Relaxed structures from a DFT study of MeNH2 adsorbed on α-quartz SiO2(0001) with 9.7 geminal silanols per nm²

They can include metastable forms and reference structures, such as a clean host or a free molecule. Learned potentials proposed many of the starting structures, and made any amorphous part.

A slab (CH33NO84Si35), relaxed in r2SCAN+rVV10 with the first 56 atoms held:
154
Lattice="12.8783 0 0 -6.4392 11.153 0 0 0 26" pbc="T T F"
O 4.898 0.035 5
H 0.004 0.703 5.009
O 0.299 1.628 5
H 8.283 2.296 5.009
O 8.578 3.221 5
H 3.683 3.89 5.009
O 3.978 4.815 5
H -0.916 5.483 5.009
O -0.621 6.408 5
H 7.363 7.076 5.009
O 7.658 8.001 5
H 2.764 8.669 5.009
O 3.058 9.595 5
H -1.836 10.263 5.009
H 6.634 0.006 5.192
H 2.035 1.599 5.192
H 10.314 3.192 5.192
H 5.714 4.786 5.192
H 1.115 6.379 5.192
H -3.485 7.972 5.192
H 4.794 9.565 5.192
O 7.541 0.274 5.441
O 2.942 1.867 5.441
O -1.658 3.46 5.441
O 6.621 5.053 5.441
O 2.022 6.647 5.441
O -2.578 8.24 5.441
O 5.701 9.833 5.441
Si 4.106 0.968 6.098
Si -0.493 2.562 6.098
Si 7.786 4.155 6.098
Si 3.187 5.748 6.098
Si -1.413 7.341 6.098
Si 6.866 8.935 6.098
Si 2.267 10.528 6.098
O 9.677 0.513 6.697
O 5.077 2.107 6.697
O 0.478 3.7 6.697
O 8.757 5.293 6.697
O 4.157 6.887 6.697
O -0.442 8.48 6.697
O -5.042 10.073 6.697
O -0.869 1.538 7.291
O 7.41 3.131 7.291
O 2.81 4.724 7.291
O -1.789 6.317 7.291
O 6.49 7.911 7.291
O 1.891 9.504 7.291
O -2.709 11.097 7.291
Si 10.744 0.739 7.89
Si 6.144 2.333 7.89
Si 1.545 3.926 7.89
Si -3.054 5.519 7.89
Si 5.224 7.113 7.89
Si 0.625 8.706 7.89
Si -3.974 10.299 7.89
O 6.61 0.913 8.485
O 2.026 2.512 8.493
O 10.326 4.097 8.456
O 5.685 5.692 8.494
O 1.102 7.297 8.509
O -3.509 8.875 8.481
O 4.775 10.471 8.483
O 10.052 1.568 9.086
O 5.466 3.165 9.099
O 0.863 4.765 9.09
O 9.149 6.345 9.099
O 4.542 7.945 9.094
O -0.064 9.552 9.091
O -4.636 11.141 9.101
Si 1.761 1.482 9.71
Si 10.014 3.071 9.662
Si 5.41 4.657 9.706
Si 0.828 6.251 9.713
Si -3.777 7.842 9.695
Si 4.5 9.439 9.693
Si -0.095 11.043 9.707
O 8.546 3.319 10.276
O 4.916 0.129 10.426
O 0.3 1.69 10.372
O 3.954 4.845 10.38
O -0.632 6.458 10.377
O 7.641 8.035 10.357
O 3.05 9.641 10.374
O 7.502 0.129 10.809
O 2.895 1.728 10.84
O -1.753 3.282 10.813
O 6.541 4.898 10.837
O 1.96 6.463 10.849
O -2.636 8.088 10.814
O 5.645 9.676 10.809
Si 7.871 4.216 11.437
Si 4.193 1.064 11.537
Si -0.44 2.623 11.466
Si 3.247 5.753 11.518
Si -1.34 7.402 11.482
Si 6.937 8.978 11.466
Si 2.35 10.592 11.479
O 8.934 5.319 11.944
O 9.868 0.525 11.981
O 0.584 3.763 11.958
O 4.323 6.831 12.043
O -0.263 8.492 11.987
O -4.856 10.064 11.957
O 5.233 2.154 12.104
O 7.506 3.316 12.718
O 3.7 0.209 12.822
O -0.86 1.789 12.788
O 2.78 4.895 12.809
O -1.803 6.582 12.797
O 6.481 8.159 12.78
O 1.892 9.774 12.795
Si 10.774 0.879 13.277
Si 6.241 2.512 13.337
Si 1.462 4.085 13.281
Si -3.061 5.673 13.257
Si 5.259 7.233 13.304
Si 0.648 8.859 13.277
Si -3.979 10.427 13.269
O 6.945 1.218 14.025
O -2.327 4.424 13.98
O 6.035 6.031 14.045
O 1.388 7.625 14.009
O -3.229 9.19 13.996
O 5.079 10.778 13.983
H 6.531 0.341 14.147
H 1.605 1.886 14.066
O 1.967 2.794 14.098
H 10.148 3.552 14.157
O 0.581 5.086 14.237
H 5.715 5.104 14.211
H 7.925 6.374 14.246
H 0.978 6.744 14.158
H -3.632 8.312 14.163
H -1.246 9.559 14.243
H 4.673 9.904 14.161
H -5.903 11.055 14.239
O 1.485 0.131 14.268
H 8.894 1.564 14.278
O 9.849 1.762 14.297
H -0.371 4.885 14.269
O 8.883 6.567 14.257
H 3.379 7.967 14.278
O 4.334 8.154 14.299
O -0.293 9.757 14.276
O 5.527 3.49 14.397
H 4.909 3.122 15.181
H 4.228 0.656 15.357
H 3.081 2.702 15.805
N 3.999 2.545 16.216
C 4.257 1.105 16.35
H 5.254 0.949 16.758
H 3.526 0.59 16.977
H 4.028 3.005 17.118

A slab (CH33NO84Si35), relaxed in r2SCAN+rVV10 with the first 56 atoms held:
154
Lattice="12.8783 0 0 -6.4392 11.153 0 0 0 26" pbc="T T F"
O 4.898 0.035 5
H 0.004 0.703 5.009
O 0.299 1.628 5
H 8.283 2.296 5.009
O 8.578 3.221 5
H 3.683 3.89 5.009
O 3.978 4.815 5
H -0.916 5.483 5.009
O -0.621 6.408 5
H 7.363 7.076 5.009
O 7.658 8.001 5
H 2.764 8.669 5.009
O 3.058 9.595 5
H -1.836 10.263 5.009
H 6.634 0.006 5.192
H 2.035 1.599 5.192
H 10.314 3.192 5.192
H 5.714 4.786 5.192
H 1.115 6.379 5.192
H -3.485 7.972 5.192
H 4.794 9.565 5.192
O 7.541 0.274 5.441
O 2.942 1.867 5.441
O -1.658 3.46 5.441
O 6.621 5.053 5.441
O 2.022 6.647 5.441
O -2.578 8.24 5.441
O 5.701 9.833 5.441
Si 4.106 0.968 6.098
Si -0.493 2.562 6.098
Si 7.786 4.155 6.098
Si 3.187 5.748 6.098
Si -1.413 7.341 6.098
Si 6.866 8.935 6.098
Si 2.267 10.528 6.098
O 9.677 0.513 6.697
O 5.077 2.107 6.697
O 0.478 3.7 6.697
O 8.757 5.293 6.697
O 4.157 6.887 6.697
O -0.442 8.48 6.697
O -5.042 10.073 6.697
O -0.869 1.538 7.291
O 7.41 3.131 7.291
O 2.81 4.724 7.291
O -1.789 6.317 7.291
O 6.49 7.911 7.291
O 1.891 9.504 7.291
O -2.709 11.097 7.291
Si 10.744 0.739 7.89
Si 6.144 2.333 7.89
Si 1.545 3.926 7.89
Si -3.054 5.519 7.89
Si 5.224 7.113 7.89
Si 0.625 8.706 7.89
Si -3.974 10.299 7.89
O 6.604 0.913 8.499
O 2.024 2.518 8.51
O 10.289 4.094 8.481
O 5.693 5.691 8.479
O 1.091 7.286 8.486
O -3.494 8.885 8.494
O 4.81 10.469 8.452
O 10.068 1.564 9.099
O 5.462 3.166 9.094
O 0.855 4.772 9.09
O 9.16 6.361 9.101
O 4.531 7.941 9.086
O -0.054 9.539 9.098
O -4.655 11.139 9.089
Si 1.749 1.472 9.713
Si 10.021 3.062 9.695
Si 5.421 4.661 9.692
Si 0.823 6.263 9.707
Si -3.76 7.854 9.711
Si 4.492 9.444 9.657
Si -0.11 11.029 9.709
O 3.022 9.697 10.262
O 4.873 0.063 10.384
O 0.289 1.678 10.377
O 8.562 3.257 10.36
O 3.972 4.861 10.376
O -0.605 6.504 10.426
O 7.654 8.063 10.369
O 7.457 0.113 10.845
O -1.715 3.307 10.813
O 6.569 4.904 10.803
O 1.981 6.5 10.811
O -2.628 8.098 10.842
O 5.599 9.654 10.812
O 2.882 1.683 10.851
Si 2.352 10.58 11.435
Si 4.166 0.971 11.521
Si -0.42 2.621 11.482
Si 7.859 4.207 11.464
Si 3.269 5.811 11.48
Si -1.328 7.437 11.539
Si 6.913 8.996 11.462
O 9.852 0.53 11.947
O -4.943 10.14 11.949
O 0.656 3.71 11.988
O 8.946 5.291 11.956
O 4.345 6.899 11.984
O 5.245 2.046 12.051
O -0.292 8.53 12.104
O 1.997 9.663 12.706
O 3.692 0.115 12.812
O -0.885 1.799 12.795
O 7.396 3.395 12.778
O 2.811 4.991 12.797
O -1.815 6.582 12.825
O 6.496 8.165 12.787
Si 10.735 0.891 13.257
Si 6.183 2.461 13.306
Si 1.565 4.08 13.279
Si -3.055 5.648 13.271
Si 5.252 7.255 13.278
Si 0.717 8.887 13.335
Si -4.068 10.454 13.274
O 2.306 2.842 14.009
O -2.31 4.405 13.991
O 5.996 6.001 13.984
O 1.4 7.597 14.048
O 5.032 10.798 13.985
O 6.967 1.27 14.056
H -3.915 8.248 14.057
O -3.565 9.161 14.087
O 1.493 0.299 14.236
H 6.673 0.322 14.182
H 8.84 1.598 14.239
H 1.891 1.963 14.154
H 10.163 3.529 14.158
H 5.589 5.128 14.164
H 7.898 6.274 14.239
H 0.986 6.719 14.164
H 4.63 9.925 14.161
H 0.54 0.101 14.268
O 9.8 1.786 14.255
H 4.294 3.193 14.264
O 5.25 3.373 14.303
H -0.327 4.783 14.25
O 0.627 4.976 14.279
O 8.846 6.505 14.267
H 3.374 7.941 14.285
O 4.329 8.137 14.3
O 0.025 9.906 14.366
H -0.65 9.671 15.164
H 4.205 0.375 15.616
H -2.459 9.163 15.797
N -1.658 9.614 16.232
C -1.989 11.012 16.546
H 5.321 0.351 16.978
H -1.404 9.101 17.067
H -2.835 11.112 17.229

A slab (CH33NO84Si35), relaxed in r2SCAN+rVV10 with the first 56 atoms held:
154
Lattice="12.8783 0 0 -6.4392 11.153 0 0 0 26" pbc="T T F"
O 4.898 0.035 5
H 0.004 0.703 5.009
O 0.299 1.628 5
H 8.283 2.296 5.009
O 8.578 3.221 5
H 3.683 3.89 5.009
O 3.978 4.815 5
H -0.916 5.483 5.009
O -0.621 6.408 5
H 7.363 7.076 5.009
O 7.658 8.001 5
H 2.764 8.669 5.009
O 3.058 9.595 5
H -1.836 10.263 5.009
H 6.634 0.006 5.192
H 2.035 1.599 5.192
H 10.314 3.192 5.192
H 5.714 4.786 5.192
H 1.115 6.379 5.192
H -3.485 7.972 5.192
H 4.794 9.565 5.192
O 7.541 0.274 5.441
O 2.942 1.867 5.441
O -1.658 3.46 5.441
O 6.621 5.053 5.441
O 2.022 6.647 5.441
O -2.578 8.24 5.441
O 5.701 9.833 5.441
Si 4.106 0.968 6.098
Si -0.493 2.562 6.098
Si 7.786 4.155 6.098
Si 3.187 5.748 6.098
Si -1.413 7.341 6.098
Si 6.866 8.935 6.098
Si 2.267 10.528 6.098
O 9.677 0.513 6.697
O 5.077 2.107 6.697
O 0.478 3.7 6.697
O 8.757 5.293 6.697
O 4.157 6.887 6.697
O -0.442 8.48 6.697
O -5.042 10.073 6.697
O -0.869 1.538 7.291
O 7.41 3.131 7.291
O 2.81 4.724 7.291
O -1.789 6.317 7.291
O 6.49 7.911 7.291
O 1.891 9.504 7.291
O -2.709 11.097 7.291
Si 10.744 0.739 7.89
Si 6.144 2.333 7.89
Si 1.545 3.926 7.89
Si -3.054 5.519 7.89
Si 5.224 7.113 7.89
Si 0.625 8.706 7.89
Si -3.974 10.299 7.89
O 6.61 0.913 8.486
O 2.025 2.512 8.494
O 10.329 4.096 8.452
O 5.684 5.693 8.498
O 1.104 7.298 8.51
O -3.509 8.874 8.481
O 4.774 10.47 8.479
O 10.051 1.567 9.086
O 5.465 3.166 9.098
O 0.864 4.766 9.09
O 9.149 6.344 9.099
O 4.542 7.946 9.095
O -0.065 9.552 9.09
O -4.638 11.141 9.101
Si 1.759 1.481 9.711
Si 10.012 3.071 9.657
Si 5.409 4.657 9.709
Si 0.829 6.252 9.713
Si -3.777 7.843 9.695
Si 4.502 9.441 9.692
Si -0.097 11.044 9.707
O 8.542 3.323 10.262
O 4.915 0.131 10.426
O 0.295 1.689 10.37
O 3.953 4.844 10.384
O -0.63 6.458 10.377
O 7.642 8.038 10.36
O 3.053 9.641 10.377
O 7.501 0.127 10.81
O 2.891 1.725 10.842
O -1.76 3.281 10.812
O 6.538 4.893 10.844
O -2.634 8.087 10.813
O 5.649 9.684 10.803
O 1.962 6.463 10.851
Si 7.872 4.207 11.435
Si 4.191 1.064 11.539
Si -0.446 2.623 11.462
Si 3.247 5.752 11.521
Si -1.34 7.401 11.482
Si 6.94 8.988 11.464
Si 2.35 10.591 11.48
O 0.577 3.767 11.949
O 8.933 5.31 11.947
O 9.864 0.527 11.984
O -0.264 8.49 11.988
O -4.852 10.071 11.956
O 5.227 2.158 12.103
O 4.325 6.826 12.052
O 7.517 3.29 12.706
O 3.705 0.21 12.825
O -0.863 1.792 12.787
O 2.773 4.894 12.812
O -1.805 6.579 12.795
O 6.476 8.176 12.779
O 1.892 9.772 12.797
Si 10.771 0.883 13.278
Si 6.236 2.515 13.335
Si 1.452 4.081 13.273
Si -3.063 5.671 13.257
Si 5.264 7.242 13.307
Si 0.645 8.861 13.279
Si -3.974 10.429 13.271
O 6.917 1.226 14.049
O -2.326 4.425 13.986
O 1.386 7.623 14.009
O -3.23 9.185 13.991
O 5.077 10.782 13.985
H 1.606 1.875 14.059
O 1.955 2.789 14.087
O 6.048 6.051 14.057
H 6.504 0.348 14.165
H 10.149 3.552 14.161
O 0.575 5.08 14.235
H 5.755 5.103 14.18
H 7.92 6.379 14.239
H 0.971 6.744 14.153
H -3.635 8.309 14.157
H -1.247 9.564 14.25
H 4.67 9.909 14.165
H -5.9 11.055 14.24
O 1.488 0.133 14.267
H 8.893 1.569 14.285
O 9.848 1.765 14.3
H -0.378 4.881 14.269
O 8.881 6.566 14.255
H 3.374 7.976 14.264
O 4.331 8.154 14.303
O -0.293 9.756 14.278
O 5.545 3.536 14.364
H 4.868 3.306 15.162
H 3.271 5.165 15.59
H 3.059 2.808 15.8
N 3.86 3.264 16.23
C 3.531 4.667 16.524
H 4.408 5.167 16.934
H 4.113 2.761 17.071
H 2.695 4.777 17.218

A slab (CH33NO84Si35), relaxed in r2SCAN+rVV10 with the first 56 atoms held:
154
Lattice="12.8783 0 0 -6.4392 11.153 0 0 0 26" pbc="T T F"
O 4.898 0.035 5
H 0.004 0.703 5.009
O 0.299 1.628 5
H 8.283 2.296 5.009
O 8.578 3.221 5
H 3.683 3.89 5.009
O 3.978 4.815 5
H -0.916 5.483 5.009
O -0.621 6.408 5
H 7.363 7.076 5.009
O 7.658 8.001 5
H 2.764 8.669 5.009
O 3.058 9.595 5
H -1.836 10.263 5.009
H 6.634 0.006 5.192
H 2.035 1.599 5.192
H 10.314 3.192 5.192
H 5.714 4.786 5.192
H 1.115 6.379 5.192
H -3.485 7.972 5.192
H 4.794 9.565 5.192
O 7.541 0.274 5.441
O 2.942 1.867 5.441
O -1.658 3.46 5.441
O 6.621 5.053 5.441
O 2.022 6.647 5.441
O -2.578 8.24 5.441
O 5.701 9.833 5.441
Si 4.106 0.968 6.098
Si -0.493 2.562 6.098
Si 7.786 4.155 6.098
Si 3.187 5.748 6.098
Si -1.413 7.341 6.098
Si 6.866 8.935 6.098
Si 2.267 10.528 6.098
O 9.677 0.513 6.697
O 5.077 2.107 6.697
O 0.478 3.7 6.697
O 8.757 5.293 6.697
O 4.157 6.887 6.697
O -0.442 8.48 6.697
O -5.042 10.073 6.697
O -0.869 1.538 7.291
O 7.41 3.131 7.291
O 2.81 4.724 7.291
O -1.789 6.317 7.291
O 6.49 7.911 7.291
O 1.891 9.504 7.291
O -2.709 11.097 7.291
Si 10.744 0.739 7.89
Si 6.144 2.333 7.89
Si 1.545 3.926 7.89
Si -3.054 5.519 7.89
Si 5.224 7.113 7.89
Si 0.625 8.706 7.89
Si -3.974 10.299 7.89
O 6.615 0.913 8.484
O 2.016 2.508 8.494
O 10.307 4.101 8.48
O 5.697 5.689 8.471
O 1.101 7.288 8.488
O -3.499 8.878 8.48
O 4.755 10.469 8.495
O 10.066 1.576 9.093
O 5.469 3.167 9.098
O 0.866 4.76 9.094
O 9.148 6.354 9.096
O 4.546 7.943 9.1
O -0.056 9.543 9.093
O -4.645 11.135 9.099
Si 1.758 1.475 9.71
Si 10.031 3.071 9.692
Si 5.429 4.665 9.691
Si 0.831 6.253 9.698
Si -3.764 7.849 9.697
Si 4.495 9.436 9.71
Si -0.086 11.037 9.702
O 4.91 0.099 10.393
O 0.306 1.673 10.394
O 8.576 3.291 10.356
O 3.978 4.872 10.366
O -0.625 6.453 10.368
O 7.663 8.061 10.374
O 3.052 9.62 10.416
O 7.505 0.121 10.808
O 2.904 1.713 10.827
O -1.708 3.298 10.816
O 6.575 4.921 10.801
O 1.974 6.483 10.819
O -2.619 8.092 10.812
O 5.652 9.682 10.814
Si 4.208 1.044 11.502
Si -0.417 2.615 11.492
Si 7.875 4.24 11.461
Si 3.274 5.806 11.484
Si -1.319 7.407 11.474
Si 6.952 9.006 11.476
Si 2.333 10.576 11.512
O 9.854 0.513 12.005
O 5.267 2.145 12.012
O 0.648 3.715 11.998
O 8.95 5.335 11.96
O 4.352 6.891 11.992
O -0.231 8.491 11.963
O -4.86 10.107 11.979
O 3.744 0.206 12.809
O -0.878 1.798 12.809
O 7.43 3.418 12.774
O 2.834 4.952 12.785
O -1.772 6.588 12.793
O 6.507 8.183 12.794
O 1.85 9.786 12.836
Si 10.748 0.896 13.301
Si 6.184 2.529 13.303
Si 1.579 4.059 13.278
Si -3.027 5.682 13.264
Si 5.259 7.275 13.28
Si 0.681 8.758 13.286
Si -3.948 10.451 13.271
O 1.569 7.507 13.829
O 2.321 2.806 13.986
O -2.301 4.428 13.982
O 6.007 6.041 14.013
O -3.228 9.198 13.998
O 5.052 10.815 14.04
O 6.872 1.315 14.097
H 1.145 6.684 14.142
H 1.91 1.936 14.161
H 4.274 3.282 14.194
H 10.161 3.56 14.16
H 5.602 5.164 14.178
H 3.366 7.968 14.219
H -3.634 8.32 14.156
H -1.248 9.315 14.244
H 4.654 9.934 14.196
H 0.616 0.004 14.289
O 1.572 0.193 14.294
H 8.847 1.618 14.263
O 9.807 1.801 14.288
O 5.229 3.454 14.275
H -0.282 4.795 14.283
O 0.678 4.95 14.312
H 7.963 6.383 14.252
O 8.918 6.578 14.268
O 4.321 8.174 14.273
O -0.3 9.294 14.457
H 6.311 0.914 14.884
H 4.495 0.319 15.832
N 5.467 0.438 16.1
H -0.616 10.662 16.296
H 5.216 2.321 16.974
C 5.581 1.334 17.256
H 6.633 1.431 17.523
H 5.028 0.989 18.133
